Relaxed point defects in MgIn2SnAs4 (I-42m)

Each is one defect in a periodic cell, named by the atoms that it adds and removes. Nearby atoms may have rearranged, and its site needn't be the most stable one. Unless it was free, the lattice is the bulk crystal's, which may come from another functional.

One interstitial H atom (As32HIn16Mg8Sn8), relaxed in r2SCAN with the lattice free:
65
Lattice="-12.2486 0.0094 -0.0044 0.0094 -12.2486 0.0044 18.3632 18.3544 12.1127" pbc="T T T"
Mg -6.111 -6.159 0.012
Sn -9.186 -3.084 0.004
As -7.651 -7.674 1.49
As -1.534 -7.663 1.484
As -4.595 -4.618 1.49
As 1.532 -4.633 1.491
As -7.646 -1.553 1.486
As -1.523 -1.57 1.479
As -4.616 1.513 1.479
As 1.539 1.492 1.479
In -3.047 -6.121 3.023
In 3.073 -6.147 3.028
In -6.132 -3.094 3.023
In 0.002 -3.106 3.023
In -3.169 -0.122 2.955
In 3.075 -0.033 3.023
In -6.158 3.026 3.019
In 0.091 3.139 2.955
As -1.276 1.246 4.336
As -4.642 4.611 4.514
As -1.528 -4.611 4.575
As 4.587 -4.617 4.568
As -4.606 -1.588 4.595
As 1.584 -1.614 4.55
As 4.581 1.497 4.575
As 1.558 4.576 4.595
H -2.081 2.05 5.349
Sn 0.117 -0.148 6.136
Sn 6.105 -0.04 6.06
Mg 3.072 3.023 6.069
Sn 0.001 6.113 6.055
Sn 6.098 6.111 6.058
Mg 3.074 9.135 6.07
Mg 9.186 9.137 6.069
Mg 8.886 3.323 6.316
As 1.56 1.496 7.571
As 7.644 1.459 7.581
As 4.597 4.55 7.55
As 10.75 4.565 7.581
As 1.539 7.623 7.554
As 7.659 7.612 7.55
As 10.713 10.649 7.571
As 4.586 10.67 7.554
In 6.113 3.021 9.107
In 12.254 2.996 9.113
In 3.064 6.081 9.084
In 9.188 6.096 9.107
In 6.128 9.144 9.084
In 12.259 9.127 9.108
In 3.072 12.198 9.103
In 9.204 12.203 9.109
As 13.781 4.547 10.626
As 7.655 4.554 10.629
As 4.601 7.608 10.618
As 10.727 7.605 10.637
As 7.652 10.676 10.621
As 13.778 10.67 10.638
As 4.594 13.731 10.633
As 10.72 13.728 10.646
Sn 9.192 9.148 12.105
Sn 15.319 9.129 12.108
Mg 6.131 12.209 12.105
Sn 15.3 15.256 12.105
Mg 6.113 18.335 12.102
Mg 12.239 18.317 12.105
